Relaxed structures from a DFT study of these cases:
- PCl3 adsorbed on amorphous Si3N4 with 4.3 NH2 and 4.3 NH per nm²
- the reaction N-H* + PCl3 → N-PCl2* + HCl on amorphous Si3N4 with 4.3 NH2 and 4.3 NH per nm²

They can include metastable forms and reference structures, such as a clean host or a free molecule. Learned potentials proposed many of the starting structures, and made any amorphous part.

A slab (Cl3H28N46PSi31), relaxed in r2SCAN+rVV10 with the first 39 atoms held:
109
Lattice="10.7284 0 0 0.5929 10.8538 0 0 0 27.5" pbc="T T F"
H 2.188 4.547 6
H 5.754 2.33 6.18
H 10.494 4.26 6.169
H 3.997 7.335 6.398
H 6.981 8.052 6.418
H 3.483 2.948 6.589
H 6.258 10.457 6.727
H 5.228 4.858 6.786
Si 1.007 4.578 6.898
H 1.956 8.568 7.009
H 10.335 1.802 7.178
N 3.734 6.919 7.282
Si 5.192 1.868 7.478
N 3.711 2.662 7.536
N 8.811 6.255 7.483
H 2.967 10.382 7.474
N 5.474 0.144 7.553
H 8.732 0.884 7.606
H 11.187 8.916 7.608
N 0.959 6.191 7.706
Si 7.428 7.49 7.714
N 8.138 0.096 7.828
Si 4.791 5.75 7.882
Si 2.231 7.385 7.867
N 10.335 8.554 8.019
N 1.193 3.546 8.276
Si 10.277 6.88 8.401
N 3.258 10.443 8.433
Si 10.619 2.415 8.501
N 6.178 6.616 8.522
Si 6.696 0.455 8.708
N 6.376 2.136 8.84
Si 2.89 3.427 8.774
Si 9.291 9.658 8.783
Si 8.696 4.95 8.914
N 7.897 8.588 8.904
N 9.094 3.269 8.985
N 3.942 4.813 9.137
N 2.371 7.853 9.543
Si 2.26 0.794 9.616
N 0.538 1.135 9.562
Si 3.486 9.261 9.629
Si 7.498 3.028 9.84
N 9.797 5.968 9.781
N 7.276 4.739 9.893
N 3.078 2.26 9.997
N 4.98 8.629 10
Si 6.64 8.916 10.04
Si 6.426 6.2 10.215
N 7.103 10.53 10.346
N 9.646 10.515 10.321
Si 3.926 5.092 10.825
N 3.421 10.559 10.811
Si 10.525 0.268 10.902
Si 1.967 7.061 11.103
N 7.039 7.588 11.094
N 5.014 6.283 11.246
N 2.302 5.338 11.287
Si 10.028 5.745 11.436
N 7.796 2.456 11.461
Si 8.423 10.332 11.517
Si 3.662 2.449 11.619
N 4.644 3.789 11.596
Si 4.709 7.944 11.615
N 0.956 9.684 11.631
N 10.516 4.113 11.782
N 11.109 7.047 11.755
N 3.037 7.987 12.142
N 4.744 1.27 12.246
N 10.495 1.363 12.271
Si 9.443 2.772 12.276
Si 4.382 10.706 12.263
Si 1.43 4.24 12.372
Si 10.629 8.564 12.422
N 8.953 8.856 12.382
Si 6.461 1.773 12.549
H 5.112 4 12.474
N 8.726 6.021 12.506
N 2.227 2.703 12.577
Si 7.906 7.502 12.552
N 5.265 9.28 12.584
Si 2.15 9.355 12.837
N 7.389 0.384 12.906
Si 1.286 1.387 13.23
H 8.545 5.312 13.205
N 2.944 10.822 13.32
H 5.724 9.095 13.47
H 7.866 10.675 13.738
N 6.218 2.901 13.817
N 9.087 3.24 13.907
N 0.87 8.771 13.88
N 1.287 4.831 14
N 6.993 7.588 14.013
H 0.925 5.773 14.089
H 7.03 3.373 14.191
H 9.833 3.808 14.3
H 6.445 6.776 14.268
H 5.534 2.671 14.522
H 8.827 2.522 14.574
H 2.12 4.749 14.569
H 0.99 8.074 14.602
H 7.513 7.914 14.819
N 0.857 1.611 14.895
H 0.45 2.493 15.172
H 1.614 1.377 15.526
P 10.452 10.643 15.608
Cl 9.084 9.084 16.225
Cl 9.001 1.299 16.839
Cl 1.262 10.05 16.874

A slab (Cl3H28N46PSi31), relaxed in r2SCAN+rVV10 with the first 39 atoms held:
109
Lattice="10.7284 0 0 0.5929 10.8538 0 0 0 27.5" pbc="T T F"
H 2.188 4.547 6
H 5.754 2.33 6.18
H 10.494 4.26 6.169
H 3.997 7.335 6.398
H 6.981 8.052 6.418
H 3.483 2.948 6.589
H 6.258 10.457 6.727
H 5.228 4.858 6.786
Si 1.007 4.578 6.898
H 1.956 8.568 7.009
H 10.335 1.802 7.178
N 3.734 6.919 7.282
Si 5.192 1.868 7.478
N 3.711 2.662 7.536
N 8.811 6.255 7.483
H 2.967 10.382 7.474
N 5.474 0.144 7.553
H 8.732 0.884 7.606
H 11.187 8.916 7.608
N 0.959 6.191 7.706
Si 7.428 7.49 7.714
N 8.138 0.096 7.828
Si 4.791 5.75 7.882
Si 2.231 7.385 7.867
N 10.335 8.554 8.019
N 1.193 3.546 8.276
Si 10.277 6.88 8.401
N 3.258 10.443 8.433
Si 10.619 2.415 8.501
N 6.178 6.616 8.522
Si 6.696 0.455 8.708
N 6.376 2.136 8.84
Si 2.89 3.427 8.774
Si 9.291 9.658 8.783
Si 8.696 4.95 8.914
N 7.897 8.588 8.904
N 9.094 3.269 8.985
N 3.942 4.813 9.137
N 2.371 7.853 9.543
Si 2.252 0.789 9.623
N 0.532 1.134 9.564
Si 3.489 9.256 9.626
Si 7.493 3.034 9.845
N 9.801 5.954 9.79
N 7.273 4.747 9.883
N 3.07 2.253 9.995
N 4.984 8.631 9.989
Si 6.639 8.925 10.036
Si 6.429 6.203 10.22
N 7.098 10.539 10.336
N 9.646 10.511 10.319
Si 3.928 5.087 10.823
N 3.393 10.538 10.827
Si 10.5 0.303 10.912
Si 1.974 7.047 11.073
N 7.003 7.613 11.129
N 5.015 6.276 11.239
N 2.303 5.338 11.274
N 7.778 2.493 11.47
Si 10.023 5.757 11.46
Si 8.405 10.341 11.512
Si 3.639 2.454 11.622
N 4.634 3.785 11.596
Si 4.743 7.94 11.608
N 11.106 7.089 11.691
N 0.931 9.726 11.695
N 10.518 4.145 11.896
N 3.047 7.978 12.094
N 4.724 1.273 12.231
N 10.467 1.385 12.27
Si 9.41 2.794 12.31
N 8.962 8.865 12.348
Si 4.377 10.713 12.282
Si 1.456 4.287 12.421
Si 10.605 8.57 12.357
Si 6.436 1.774 12.548
H 5.098 3.99 12.479
N 8.699 6.038 12.507
N 2.216 2.713 12.582
Si 7.906 7.531 12.582
N 5.228 9.277 12.604
Si 2.221 9.363 12.749
N 7.289 0.341 12.871
Si 1.251 1.429 13.25
H 8.647 5.399 13.294
N 2.912 10.829 13.331
H 5.795 9.141 13.437
H 7.646 0.046 13.779
N 6.178 2.883 13.823
N 1.488 5.19 13.897
H 1.259 7.483 13.923
N 0.991 8.481 13.883
N 8.982 3.16 13.951
N 7.107 7.737 14.081
H 6.955 3.412 14.194
H 2.398 5.517 14.204
H 8.592 2.36 14.445
H 5.476 2.662 14.513
H 9.835 3.372 14.463
H 6.566 6.999 14.509
H 1.016 4.797 14.702
N 0.774 1.894 14.829
H 7.629 8.251 14.783
H 10.763 1.321 15.233
Cl 9.689 10.399 15.34
H 1.539 1.953 15.49
P 1.02 8.963 15.614
Cl 2.98 7.844 15.811
Cl 10.573 7.414 16.334

A slab (Cl3H28N46PSi31), relaxed in r2SCAN+rVV10 with the first 39 atoms held:
109
Lattice="10.7284 0 0 0.5929 10.8538 0 0 0 27.5" pbc="T T F"
H 2.188 4.547 6
H 5.754 2.33 6.18
H 10.494 4.26 6.169
H 3.997 7.335 6.398
H 6.981 8.052 6.418
H 3.483 2.948 6.589
H 6.258 10.457 6.727
H 5.228 4.858 6.786
Si 1.007 4.578 6.898
H 1.956 8.568 7.009
H 10.335 1.802 7.178
N 3.734 6.919 7.282
Si 5.192 1.868 7.478
N 3.711 2.662 7.536
N 8.811 6.255 7.483
H 2.967 10.382 7.474
N 5.474 0.144 7.553
H 8.732 0.884 7.606
H 11.187 8.916 7.608
N 0.959 6.191 7.706
Si 7.428 7.49 7.714
N 8.138 0.096 7.828
Si 4.791 5.75 7.882
Si 2.231 7.385 7.867
N 10.335 8.554 8.019
N 1.193 3.546 8.276
Si 10.277 6.88 8.401
N 3.258 10.443 8.433
Si 10.619 2.415 8.501
N 6.178 6.616 8.522
Si 6.696 0.455 8.708
N 6.376 2.136 8.84
Si 2.89 3.427 8.774
Si 9.291 9.658 8.783
Si 8.696 4.95 8.914
N 7.897 8.588 8.904
N 9.094 3.269 8.985
N 3.942 4.813 9.137
N 2.371 7.853 9.543
Si 2.254 0.796 9.611
N 0.534 1.142 9.564
Si 3.473 9.263 9.639
Si 7.49 3.034 9.844
N 9.798 5.967 9.791
N 7.276 4.751 9.899
N 3.07 2.263 9.996
N 4.973 8.64 9.99
Si 6.622 8.931 10.007
Si 6.408 6.206 10.219
N 7.102 10.533 10.338
N 9.65 10.521 10.302
Si 3.924 5.083 10.822
N 3.394 10.565 10.809
Si 10.526 0.262 10.899
Si 1.999 7.081 11.112
N 6.943 7.641 11.14
N 4.998 6.276 11.231
N 2.308 5.347 11.283
N 7.768 2.462 11.467
Si 10.046 5.755 11.456
Si 8.433 10.296 11.486
Si 3.648 2.439 11.619
N 4.643 3.776 11.599
Si 4.782 7.95 11.633
N 0.959 9.673 11.614
N 10.527 4.116 11.836
N 0.411 7.045 11.763
N 3.076 8.021 12.143
N 4.72 1.242 12.222
N 10.46 1.353 12.271
Si 9.419 2.776 12.278
N 8.961 8.821 12.31
Si 4.323 10.702 12.277
Si 1.464 4.259 12.379
Si 10.635 8.558 12.415
Si 6.427 1.738 12.529
H 5.057 4.021 12.493
N 8.745 6.04 12.528
N 2.219 2.699 12.584
Si 7.888 7.494 12.567
N 5.221 9.29 12.69
H 6.183 9.578 12.837
N 7.28 0.286 12.858
Si 2.132 9.358 12.855
Si 1.248 1.408 13.232
H 8.506 5.274 13.152
N 2.904 10.838 13.325
H 8.134 10.811 13.774
N 6.183 2.756 13.875
N 8.975 3.228 13.893
N 0.839 8.802 13.876
N 1.594 5.014 13.952
H 1.273 5.976 13.976
N 6.969 7.447 13.995
H 6.808 3.474 14.202
H 6.211 8.061 14.245
H 8.439 2.538 14.406
H 9.818 3.394 14.436
H 5.401 2.584 14.487
H 1.168 4.494 14.711
H 0.929 8.164 14.652
N 0.751 1.885 14.815
H 7.256 6.86 14.761
H 10.758 1.295 15.214
P 4.047 5.188 15.157
H 1.52 1.929 15.474
Cl 3.356 7.021 15.809
Cl 5.888 5.202 16.242
Cl 3.101 3.895 16.488

A slab (Cl3H28N46PSi31), relaxed in r2SCAN+rVV10 with the first 39 atoms held:
109
Lattice="10.7284 0 0 0.5929 10.8538 0 0 0 27.5" pbc="T T F"
H 2.188 4.547 6
H 5.754 2.33 6.18
H 10.494 4.26 6.169
H 3.997 7.335 6.398
H 6.981 8.052 6.418
H 3.483 2.948 6.589
H 6.258 10.457 6.727
H 5.228 4.858 6.786
Si 1.007 4.578 6.898
H 1.956 8.568 7.009
H 10.335 1.802 7.178
N 3.734 6.919 7.282
Si 5.192 1.868 7.478
N 3.711 2.662 7.536
N 8.811 6.255 7.483
H 2.967 10.382 7.474
N 5.474 0.144 7.553
H 8.732 0.884 7.606
H 11.187 8.916 7.608
N 0.959 6.191 7.706
Si 7.428 7.49 7.714
N 8.138 0.096 7.828
Si 4.791 5.75 7.882
Si 2.231 7.385 7.867
N 10.335 8.554 8.019
N 1.193 3.546 8.276
Si 10.277 6.88 8.401
N 3.258 10.443 8.433
Si 10.619 2.415 8.501
N 6.178 6.616 8.522
Si 6.696 0.455 8.708
N 6.376 2.136 8.84
Si 2.89 3.427 8.774
Si 9.291 9.658 8.783
Si 8.696 4.95 8.914
N 7.897 8.588 8.904
N 9.094 3.269 8.985
N 3.942 4.813 9.137
N 2.371 7.853 9.543
Si 2.265 0.795 9.616
N 0.544 1.139 9.557
Si 3.488 9.261 9.628
Si 7.495 3.029 9.838
N 9.801 5.966 9.785
N 7.276 4.742 9.893
N 3.073 2.265 10.002
N 4.981 8.626 9.998
Si 6.64 8.917 10.042
Si 6.424 6.201 10.217
N 7.104 10.531 10.34
N 9.649 10.529 10.309
Si 3.926 5.093 10.824
N 3.433 10.559 10.804
Si 10.532 0.268 10.891
Si 1.969 7.072 11.111
N 7.031 7.59 11.105
N 5.01 6.286 11.242
N 2.308 5.347 11.301
Si 10.031 5.748 11.444
N 7.79 2.457 11.456
Si 8.429 10.336 11.501
Si 3.665 2.451 11.621
N 4.657 3.787 11.583
Si 4.711 7.947 11.617
N 0.977 9.676 11.588
N 10.521 4.11 11.802
N 0.386 7.048 11.77
N 4.747 1.267 12.235
N 3.039 7.998 12.152
N 10.497 1.359 12.263
Si 9.433 2.767 12.267
N 8.966 8.86 12.345
Si 4.384 10.706 12.26
Si 1.445 4.252 12.377
Si 10.639 8.584 12.408
Si 6.457 1.764 12.541
H 5.09 4.027 12.468
N 8.73 6.026 12.517
N 2.241 2.717 12.598
Si 7.922 7.515 12.551
N 5.27 9.281 12.584
Si 2.143 9.382 12.839
N 7.395 0.381 12.891
Si 1.28 1.405 13.231
H 8.56 5.311 13.217
N 2.948 10.844 13.307
H 5.756 9.12 13.461
H 7.863 10.664 13.715
N 6.205 2.815 13.859
N 9.01 3.2 13.898
N 0.836 8.862 13.864
N 1.393 4.936 13.998
N 7.079 7.689 14.045
H 0.626 5.588 14.131
H 6.892 3.461 14.211
H 6.419 6.982 14.345
H 8.536 2.459 14.403
H 5.376 2.727 14.422
H 9.852 3.41 14.424
H 1.305 4.204 14.698
H 0.909 8.237 14.653
N 0.793 1.829 14.838
Cl 4.521 5.299 14.797
H 7.646 7.965 14.835
H 10.724 1.299 15.169
P 2.987 6.654 15.161
H 1.54 1.707 15.513
Cl 4.176 8.178 16.05
Cl 2.208 5.855 16.923

A slab (Cl3H28N46PSi31), relaxed in r2SCAN+rVV10 with the first 39 atoms held:
109
Lattice="10.7284 0 0 0.5929 10.8538 0 0 0 27.5" pbc="T T F"
H 2.188 4.547 6
H 5.754 2.33 6.18
H 10.494 4.26 6.169
H 3.997 7.335 6.398
H 6.981 8.052 6.418
H 3.483 2.948 6.589
H 6.258 10.457 6.727
H 5.228 4.858 6.786
Si 1.007 4.578 6.898
H 1.956 8.568 7.009
H 10.335 1.802 7.178
N 3.734 6.919 7.282
Si 5.192 1.868 7.478
N 3.711 2.662 7.536
N 8.811 6.255 7.483
H 2.967 10.382 7.474
N 5.474 0.144 7.553
H 8.732 0.884 7.606
H 11.187 8.916 7.608
N 0.959 6.191 7.706
Si 7.428 7.49 7.714
N 8.138 0.096 7.828
Si 4.791 5.75 7.882
Si 2.231 7.385 7.867
N 10.335 8.554 8.019
N 1.193 3.546 8.276
Si 10.277 6.88 8.401
N 3.258 10.443 8.433
Si 10.619 2.415 8.501
N 6.178 6.616 8.522
Si 6.696 0.455 8.708
N 6.376 2.136 8.84
Si 2.89 3.427 8.774
Si 9.291 9.658 8.783
Si 8.696 4.95 8.914
N 7.897 8.588 8.904
N 9.094 3.269 8.985
N 3.942 4.813 9.137
N 2.371 7.853 9.543
Si 2.264 0.794 9.615
N 0.545 1.14 9.556
Si 3.488 9.261 9.629
Si 7.493 3.031 9.838
N 9.802 5.961 9.79
N 7.275 4.743 9.892
N 3.075 2.263 9.999
N 4.98 8.623 9.998
Si 6.638 8.919 10.041
Si 6.427 6.204 10.219
N 7.102 10.533 10.34
N 9.647 10.537 10.304
Si 3.928 5.094 10.823
N 3.43 10.559 10.806
Si 10.529 0.269 10.889
Si 1.965 7.074 11.103
N 7.031 7.596 11.107
N 5.013 6.283 11.248
N 2.304 5.347 11.285
N 7.779 2.461 11.459
Si 10.025 5.753 11.455
Si 8.429 10.349 11.5
Si 3.659 2.445 11.62
N 4.64 3.788 11.592
Si 4.707 7.945 11.619
N 0.974 9.681 11.594
N 10.52 4.119 11.843
N 0.384 7.051 11.766
N 3.035 7.991 12.147
N 4.74 1.264 12.235
N 10.48 1.36 12.256
Si 9.419 2.766 12.281
N 8.973 8.874 12.336
Si 4.376 10.704 12.265
Si 1.456 4.245 12.357
Si 10.642 8.586 12.411
Si 6.444 1.772 12.544
H 5.097 4.007 12.473
N 8.714 6.032 12.515
Si 7.928 7.533 12.55
N 2.225 2.703 12.585
N 5.255 9.278 12.592
Si 2.144 9.372 12.838
N 7.383 0.388 12.894
Si 1.263 1.399 13.225
H 8.583 5.344 13.251
N 2.939 10.839 13.311
H 5.789 9.114 13.442
H 7.847 10.667 13.713
N 6.165 2.855 13.836
N 8.982 3.199 13.903
N 0.85 8.829 13.866
N 1.553 4.988 13.964
H 1.182 5.933 13.987
N 7.112 7.756 14.052
H 6.849 3.498 14.2
H 8.465 2.477 14.395
H 9.827 3.35 14.446
H 6.573 6.991 14.444
H 5.401 2.68 14.47
H 0.953 8.186 14.637
H 1.101 4.435 14.687
N 0.727 1.831 14.809
H 7.711 8.116 14.784
P 3.792 5.255 14.961
H 10.688 1.255 15.134
H 1.461 1.801 15.505
Cl 5.724 5.463 15.99
Cl 2.883 6.775 16.043
Cl 3.283 3.581 16.09

A slab (H28N46Si31), relaxed in r2SCAN+rVV10 with the first 39 atoms held:
105
Lattice="10.7284 0 0 0.5929 10.8538 0 0 0 27.5" pbc="T T F"
H 2.188 4.547 6
H 5.754 2.33 6.18
H 10.494 4.26 6.169
H 3.997 7.335 6.398
H 6.981 8.052 6.418
H 3.483 2.948 6.589
H 6.258 10.457 6.727
H 5.228 4.858 6.786
Si 1.007 4.578 6.898
H 1.956 8.568 7.009
H 10.335 1.802 7.178
N 3.734 6.919 7.282
Si 5.192 1.868 7.478
N 3.711 2.662 7.536
N 8.811 6.255 7.483
H 2.967 10.382 7.474
N 5.474 0.144 7.553
H 8.732 0.884 7.606
H 11.187 8.916 7.608
N 0.959 6.191 7.706
Si 7.428 7.49 7.714
N 8.138 0.096 7.828
Si 4.791 5.75 7.882
Si 2.231 7.385 7.867
N 10.335 8.554 8.019
N 1.193 3.546 8.276
Si 10.277 6.88 8.401
N 3.258 10.443 8.433
Si 10.619 2.415 8.501
N 6.178 6.616 8.522
Si 6.696 0.455 8.708
N 6.376 2.136 8.84
Si 2.89 3.427 8.774
Si 9.291 9.658 8.783
Si 8.696 4.95 8.914
N 7.897 8.588 8.904
N 9.094 3.269 8.985
N 3.942 4.813 9.137
N 2.371 7.853 9.543
Si 2.261 0.795 9.617
N 0.538 1.137 9.562
Si 3.486 9.261 9.628
Si 7.497 3.029 9.837
N 9.802 5.959 9.785
N 7.273 4.739 9.889
N 3.074 2.262 9.999
N 4.979 8.625 10
Si 6.639 8.917 10.039
Si 6.425 6.198 10.216
N 7.101 10.531 10.344
N 9.644 10.519 10.315
Si 3.918 5.097 10.823
N 3.428 10.558 10.807
Si 10.524 0.268 10.898
Si 1.96 7.071 11.098
N 7.037 7.589 11.097
N 5.013 6.282 11.249
N 2.294 5.349 11.274
Si 10.04 5.742 11.447
N 7.79 2.459 11.457
Si 8.424 10.339 11.51
Si 3.648 2.448 11.625
N 4.627 3.792 11.599
Si 4.701 7.943 11.615
N 0.966 9.685 11.613
N 11.105 7.061 11.743
N 10.532 4.11 11.817
N 3.033 7.987 12.148
N 4.739 1.27 12.244
N 10.477 1.355 12.271
Si 9.438 2.777 12.274
Si 4.378 10.704 12.262
Si 1.46 4.263 12.396
Si 10.636 8.576 12.418
N 8.957 8.865 12.374
Si 6.451 1.777 12.538
H 5.093 4.015 12.473
N 8.721 6.017 12.501
Si 7.923 7.507 12.539
N 2.217 2.694 12.587
N 5.264 9.276 12.586
Si 2.142 9.364 12.842
N 7.385 0.392 12.9
Si 1.265 1.391 13.229
H 8.615 5.341 13.249
N 2.945 10.827 13.317
H 5.758 9.114 13.457
H 7.842 10.669 13.717
N 6.201 2.881 13.822
N 9.024 3.218 13.907
N 0.857 8.801 13.875
N 1.478 5.003 13.953
H 1.839 5.941 14.04
N 7.046 7.632 14.037
H 6.955 3.445 14.184
H 6.442 6.853 14.272
H 5.422 2.756 14.447
H 9.856 3.546 14.391
H 8.644 2.453 14.453
H 0.95 8.102 14.597
N 0.785 1.799 14.841
H 1.691 4.433 14.756
H 7.642 7.821 14.834
H 10.693 1.295 15.153
H 1.523 1.622 15.513

A slab (Cl2H27N46PSi31), relaxed in r2SCAN+rVV10 with the first 39 atoms held:
107
Lattice="10.7284 0 0 0.5929 10.8538 0 0 0 27.5" pbc="T T F"
H 2.188 4.547 6
H 5.754 2.33 6.18
H 10.494 4.261 6.169
H 3.997 7.335 6.398
H 6.981 8.052 6.417
H 3.483 2.948 6.589
H 6.258 10.457 6.727
H 5.228 4.859 6.786
Si 1.007 4.577 6.898
H 1.956 8.568 7.009
H 10.335 1.802 7.178
N 3.734 6.919 7.282
Si 5.192 1.868 7.478
N 3.711 2.662 7.536
N 8.811 6.255 7.483
H 2.967 10.382 7.474
N 5.474 0.144 7.553
H 8.732 0.884 7.605
H 11.187 8.916 7.608
N 0.959 6.191 7.706
Si 7.428 7.49 7.714
N 8.138 0.096 7.828
Si 4.791 5.75 7.882
Si 2.231 7.385 7.867
N 10.335 8.554 8.019
N 1.193 3.546 8.275
Si 10.277 6.88 8.401
N 3.258 10.443 8.433
Si 10.619 2.415 8.501
N 6.178 6.616 8.522
Si 6.697 0.455 8.707
N 6.376 2.136 8.839
Si 2.889 3.427 8.774
Si 9.291 9.658 8.783
Si 8.696 4.95 8.914
N 7.897 8.588 8.904
N 9.094 3.269 8.985
N 3.942 4.813 9.137
N 2.371 7.853 9.543
Si 2.261 0.793 9.618
N 0.539 1.138 9.561
Si 3.487 9.258 9.626
Si 7.495 3.03 9.841
N 9.803 5.962 9.79
N 7.273 4.742 9.887
N 3.079 2.256 9.994
N 4.979 8.626 9.997
Si 6.638 8.918 10.038
Si 6.424 6.199 10.218
N 7.097 10.533 10.342
N 9.64 10.521 10.316
Si 3.918 5.094 10.823
N 3.418 10.551 10.815
Si 10.516 0.278 10.892
Si 1.968 7.055 11.091
N 7.028 7.595 11.105
N 5.009 6.283 11.245
N 2.288 5.34 11.257
N 7.786 2.465 11.461
Si 10.032 5.733 11.453
Si 8.413 10.346 11.51
Si 3.652 2.448 11.621
N 4.63 3.791 11.598
Si 4.71 7.942 11.615
N 0.961 9.675 11.584
N 10.531 4.112 11.842
N 11.112 7.052 11.757
N 3.03 7.989 12.131
N 4.741 1.271 12.24
N 10.475 1.347 12.275
Si 9.431 2.774 12.289
Si 4.386 10.709 12.268
Si 1.474 4.262 12.407
Si 10.617 8.572 12.356
N 8.958 8.865 12.362
H 5.077 4.017 12.483
N 8.703 6.012 12.492
Si 6.449 1.78 12.552
N 2.22 2.688 12.573
Si 7.914 7.508 12.553
N 5.25 9.274 12.595
Si 2.171 9.381 12.776
N 7.365 0.381 12.892
Si 1.264 1.406 13.235
H 8.637 5.373 13.277
N 2.933 10.827 13.316
H 5.8 9.122 13.436
N 6.193 2.877 13.833
H 7.976 10.731 13.767
N 9.011 3.188 13.922
N 0.873 8.771 13.854
N 1.645 4.982 13.951
N 7.055 7.671 14.043
H 1.317 5.929 14.084
H 6.938 3.451 14.198
H 6.434 6.919 14.315
H 5.403 2.765 14.447
H 9.848 3.473 14.423
H 8.611 2.42 14.452
N 0.798 1.842 14.834
H 1.417 4.415 14.756
H 7.652 7.9 14.829
H 10.735 1.333 15.212
H 1.557 1.783 15.503
P 0.667 8.797 15.457
Cl 10.199 7.072 15.771
Cl 9.757 10.193 15.752
